Relaxed structures from a DFT study of the reaction O-H* + Si(nPr)(OMe)3 → O-Si(OMe)3* + C3H8 (first ligand exchange) on α-cristobalite SiO2(101) with 4.9 single silanols per nm²

They can include metastable forms and reference structures, such as a clean host or a free molecule. Learned potentials proposed many of the starting structures, and made any amorphous part.

A slab (C3H24O67Si33), relaxed in r2SCAN+rVV10 with the first 40 atoms held:
127
Lattice="12.8567 0 0 -2.0524 12.6918 0 0 0 27.5" pbc="T T F"
H 7.08 2.814 6
H 3.353 5.987 6
H -0.375 9.16 6
H 8.755 12.333 6
H 1.73 0.184 6.474
H 10.859 3.357 6.474
H 7.132 6.53 6.474
H 3.405 9.703 6.474
O 5.86 1.102 7.332
O 2.133 4.275 7.332
O 11.262 7.448 7.332
O 7.535 10.621 7.332
Si 6.589 2.542 7.355
Si 2.862 5.715 7.355
Si -0.866 8.888 7.355
Si 8.264 12.061 7.355
Si 2.254 0.295 7.843
O 9.267 0.518 7.773
Si 11.383 3.467 7.843
O 5.539 3.691 7.773
Si 7.656 6.64 7.843
O 1.812 6.864 7.773
Si 3.929 9.813 7.843
O 10.941 10.037 7.773
O 0 2.816 7.898
O 9.129 5.989 7.898
O 5.402 9.162 7.898
O 1.675 12.335 7.898
Si 5.232 0.017 8.345
O 2.383 1.84 8.29
Si 1.505 3.19 8.345
O 11.512 5.013 8.29
Si 10.634 6.363 8.345
O 7.785 8.186 8.29
Si 6.907 9.536 8.345
O 4.058 11.358 8.29
O 7.806 2.577 8.414
O 4.078 5.75 8.414
O 0.351 8.923 8.414
O 9.481 12.096 8.414
Si 10.772 11.237 8.846
Si 9.11 1.721 8.851
O 10.408 2.68 8.861
Si 5.378 4.89 8.853
O 6.679 5.847 8.863
Si 1.65 8.065 8.853
O 2.952 9.021 8.865
O -0.773 12.184 8.867
O 5.251 0.624 9.846
O 1.532 3.842 9.815
O 10.681 7.013 9.818
O 6.913 10.172 9.829
O 5.191 4.3 10.346
O 10.496 10.662 10.328
O 8.963 1.151 10.353
O 1.463 7.493 10.355
O 0.167 2.113 11.237
O 9.223 5.332 11.197
Si 4.627 0.379 11.315
Si 0.896 3.56 11.263
Si 10.01 6.744 11.253
O 5.491 8.519 11.281
Si 6.28 9.936 11.293
O 1.769 11.66 11.288
O -0.159 4.731 11.618
O 8.987 7.939 11.599
O 3.616 1.587 11.676
O 5.284 11.144 11.669
Si 11.048 10.818 11.836
Si 9.454 1.375 11.882
Si 5.691 4.512 11.873
Si 1.942 7.668 11.891
O -0.343 10.147 11.906
O 10.925 0.763 12.144
O 7.169 3.904 12.099
O 3.418 7.07 12.125
O 9.575 2.944 12.25
O 5.806 6.08 12.23
Si 8.709 4.301 12.343
O 2.029 9.227 12.321
Si 1.151 10.581 12.318
O -1.636 12.367 12.258
O 5.78 0.363 12.446
Si 12.486 1.084 12.377
O 2.073 3.62 12.364
O 11.167 6.743 12.385
Si 4.965 7.45 12.384
O 7.468 9.934 12.39
Si -0.378 5.871 12.748
O 8.391 0.627 12.827
Si 3.375 2.751 12.783
O 4.663 3.73 12.847
O 0.901 6.858 12.834
Si 8.767 9.052 12.755
O 10.053 10.036 12.846
Si 5.104 12.276 12.826
O -0.101 1.755 13.839
O 8.913 5.016 13.799
O 1.133 11.236 13.792
O 5.137 8.064 13.876
H 0.832 1.805 14.105
O 2.959 2.133 14.219
H 9.811 4.967 14.156
O -0.729 5.169 14.177
H 8.678 7.385 14.242
H 6.035 8.269 14.165
O 8.444 8.318 14.171
H -0.358 4.295 14.34
O 5.072 11.667 14.313
H 3.49 1.417 14.632
H 4.391 11.049 14.623
H 2.487 8.394 15.022
H -1.268 10.567 15.306
Si 1.677 11.308 15.305
O 4.247 0.155 15.475
O 2.957 10.348 15.581
C 2.834 8.95 15.895
H -1.025 12.243 15.85
C -0.875 11.192 16.111
H 3.82 8.587 16.168
O 0.507 10.902 16.341
H 6.051 0.2 16.495
C 5.039 0.594 16.588
H 5.067 1.682 16.56
H 2.136 8.816 16.721
H -1.415 10.974 17.03
H 4.593 0.269 17.53

A slab (C3H24O67Si33), relaxed in r2SCAN+rVV10 with the first 40 atoms held:
127
Lattice="12.8567 0 0 -2.0524 12.6918 0 0 0 27.5" pbc="T T F"
H 7.08 2.814 6
H 3.353 5.987 6
H -0.375 9.16 6
H 8.755 12.333 6
H 1.73 0.184 6.474
H 10.859 3.357 6.474
H 7.132 6.53 6.474
H 3.405 9.703 6.474
O 5.86 1.102 7.332
O 2.133 4.275 7.332
O 11.262 7.448 7.332
O 7.535 10.621 7.332
Si 6.589 2.542 7.355
Si 2.862 5.715 7.355
Si -0.866 8.888 7.355
Si 8.264 12.061 7.355
Si 2.254 0.294 7.843
O 9.266 0.518 7.774
Si 11.383 3.467 7.843
O 5.539 3.691 7.774
Si 7.656 6.64 7.843
O 1.812 6.864 7.774
Si 3.929 9.813 7.843
O 10.942 10.037 7.774
O 0 2.816 7.898
O 9.129 5.989 7.898
O 5.402 9.162 7.898
O 1.675 12.335 7.898
Si 5.232 0.017 8.345
O 2.383 1.84 8.29
Si 1.505 3.19 8.345
O 11.512 5.013 8.29
Si 10.634 6.363 8.345
O 7.785 8.186 8.29
Si 6.907 9.536 8.345
O 4.058 11.358 8.29
O 7.806 2.577 8.414
O 4.078 5.75 8.414
O 0.351 8.923 8.414
O 9.48 12.096 8.414
Si 10.772 11.237 8.845
Si 9.11 1.721 8.851
O 10.408 2.68 8.862
Si 5.377 4.89 8.853
O 6.679 5.847 8.864
Si 1.65 8.065 8.853
O 2.952 9.021 8.865
O -0.774 12.184 8.868
O 5.252 0.625 9.846
O 1.533 3.841 9.816
O 10.679 7.012 9.82
O 6.915 10.174 9.828
O 5.19 4.299 10.345
O 10.496 10.66 10.327
O 8.961 1.149 10.352
O 1.465 7.495 10.356
O 0.171 2.114 11.242
O 9.227 5.331 11.204
Si 4.63 0.379 11.316
Si 0.9 3.561 11.266
Si 10.014 6.744 11.257
O 5.5 8.518 11.281
Si 6.284 9.937 11.292
O 1.772 11.661 11.291
O -0.154 4.733 11.623
O 8.991 7.939 11.606
O 3.62 1.588 11.679
O 5.285 11.142 11.669
Si 11.053 10.816 11.832
Si 9.458 1.37 11.879
Si 5.696 4.509 11.871
Si 1.949 7.67 11.891
O -0.338 10.144 11.9
O 10.93 0.756 12.136
O 7.173 3.898 12.089
O 3.426 7.072 12.123
O 9.58 2.94 12.247
O 5.813 6.078 12.227
Si 8.712 4.295 12.343
O 2.035 9.229 12.323
Si 1.154 10.58 12.318
O -1.629 12.366 12.253
O 5.785 0.365 12.445
Si 12.489 1.08 12.376
O 2.078 3.62 12.367
O 11.173 6.744 12.388
Si 4.974 7.448 12.383
O 7.475 9.941 12.387
O 8.397 0.623 12.827
Si 3.38 2.752 12.785
O 4.669 3.73 12.848
Si -0.371 5.874 12.752
O 0.909 6.86 12.835
Si 8.771 9.058 12.756
O 10.06 10.037 12.845
Si 5.108 12.275 12.825
O -0.105 1.742 13.843
O 8.908 5 13.804
O 1.127 11.234 13.794
O 5.149 8.06 13.876
H 0.826 1.783 14.115
O 2.968 2.135 14.223
H 9.8 4.937 14.171
O -0.717 5.178 14.184
H 6.05 8.257 14.163
O 8.438 8.333 14.175
H 8.702 7.41 14.266
O 5.073 11.667 14.312
H -0.326 4.316 14.359
H 3.5 1.419 14.632
H 4.395 11.041 14.616
H 2.406 8.383 15.071
H -1.261 10.791 15.281
Si 1.683 11.297 15.303
O 4.25 0.145 15.479
O 2.965 10.334 15.561
C 2.845 8.942 15.9
H 3.845 8.562 16.083
H -0.967 12.325 16.134
C -0.847 11.24 16.187
O 0.526 10.88 16.348
H 6.085 0.229 16.437
C 5.061 0.572 16.584
H 5.039 1.66 16.603
H 2.223 8.831 16.789
H -1.391 10.866 17.051
H 4.666 0.187 17.526

A slab (C3H24O67Si33), relaxed in r2SCAN+rVV10 with the first 40 atoms held:
127
Lattice="12.8567 0 0 -2.0524 12.6918 0 0 0 27.5" pbc="T T F"
H 7.08 2.814 6
H 3.353 5.987 6
H -0.375 9.16 6
H 8.755 12.333 6
H 1.73 0.184 6.474
H 10.859 3.357 6.474
H 7.132 6.53 6.474
H 3.405 9.703 6.474
O 5.86 1.102 7.332
O 2.133 4.275 7.332
O 11.262 7.448 7.332
O 7.535 10.621 7.332
Si 6.589 2.542 7.355
Si 2.862 5.715 7.355
Si -0.866 8.888 7.355
Si 8.264 12.061 7.355
Si 2.254 0.294 7.843
O 9.266 0.518 7.774
Si 11.383 3.467 7.843
O 5.539 3.691 7.774
Si 7.656 6.64 7.843
O 1.812 6.864 7.774
Si 3.929 9.813 7.843
O 10.942 10.037 7.774
O 0 2.816 7.898
O 9.129 5.989 7.898
O 5.402 9.162 7.898
O 1.675 12.335 7.898
Si 5.232 0.017 8.345
O 2.383 1.84 8.29
Si 1.505 3.19 8.345
O 11.512 5.013 8.29
Si 10.634 6.363 8.345
O 7.785 8.186 8.29
Si 6.907 9.536 8.345
O 4.058 11.358 8.29
O 7.806 2.577 8.414
O 4.078 5.75 8.414
O 0.351 8.923 8.414
O 9.48 12.096 8.414
Si 9.108 1.72 8.849
Si 10.777 11.238 8.847
O 10.407 2.677 8.864
Si 5.378 4.893 8.851
O 6.68 5.849 8.864
Si 1.648 8.066 8.853
O 2.954 9.017 8.865
O -0.773 12.189 8.865
O 5.245 0.646 9.829
O 1.559 3.83 9.825
O 10.651 7.001 9.827
O 6.922 10.163 9.834
O 8.945 1.13 10.345
O 5.194 4.316 10.349
O 10.545 10.658 10.332
O 1.434 7.504 10.352
O 0.156 2.122 11.219
Si 4.638 0.383 11.297
Si 0.916 3.55 11.272
O 9.242 5.343 11.284
Si 10.029 6.758 11.293
O 5.525 8.501 11.311
Si 6.328 9.907 11.309
O 1.867 11.629 11.319
O -0.122 4.733 11.625
O 3.604 1.564 11.669
O 9.019 7.957 11.665
O 5.308 11.105 11.696
Si -1.726 10.832 11.83
Si 9.485 1.353 11.856
Si 5.71 4.494 11.874
Si 1.967 7.649 11.873
O -0.259 10.173 11.911
O 3.443 7.012 12.001
O 10.949 0.719 12.084
O 7.18 3.859 12.072
O 9.594 2.916 12.225
O -1.569 12.391 12.223
Si 12.501 1.07 12.345
O 5.829 6.052 12.288
O 2.106 9.196 12.333
O 5.856 0.461 12.363
O 2.069 3.557 12.407
Si 8.714 4.264 12.373
O 11.222 6.756 12.383
Si 4.964 7.409 12.372
O 7.511 9.937 12.403
Si 1.236 10.566 12.377
O 8.449 0.587 12.838
Si 3.397 2.716 12.793
O 4.679 3.703 12.835
Si -0.339 5.87 12.759
O 0.953 6.842 12.841
Si 8.843 9.101 12.805
O 10.123 10.082 12.843
Si 5.116 12.302 12.755
O -0.149 1.736 13.821
O 1.21 11.219 13.848
O 8.823 4.859 13.878
O 5.154 7.966 13.89
H 4.769 8.818 14.114
H 0.741 1.657 14.189
H 9.704 5.075 14.205
O -0.686 5.167 14.185
O 4.87 11.671 14.232
O 3.094 2.078 14.251
H -0.36 4.27 14.319
O 8.695 8.478 14.29
H 6.81 2.226 14.55
H 7.922 7.93 14.454
H 1.872 11.011 14.532
H 3.766 1.494 14.642
O 5.462 0.908 15.456
C 6.215 2.135 15.462
H 5.506 2.959 15.498
Si 4.164 12.158 15.607
O 2.998 11.058 15.903
H 6.982 11.545 15.857
H 6.867 2.175 16.337
H 9.076 0.522 16.469
C 6.663 12.202 16.668
O 5.241 12.204 16.805
H 1.546 10.224 17.078
C 2.239 11.061 17.121
H 1.677 11.992 17.217
H 7.087 11.85 17.606
H 2.904 10.942 17.977
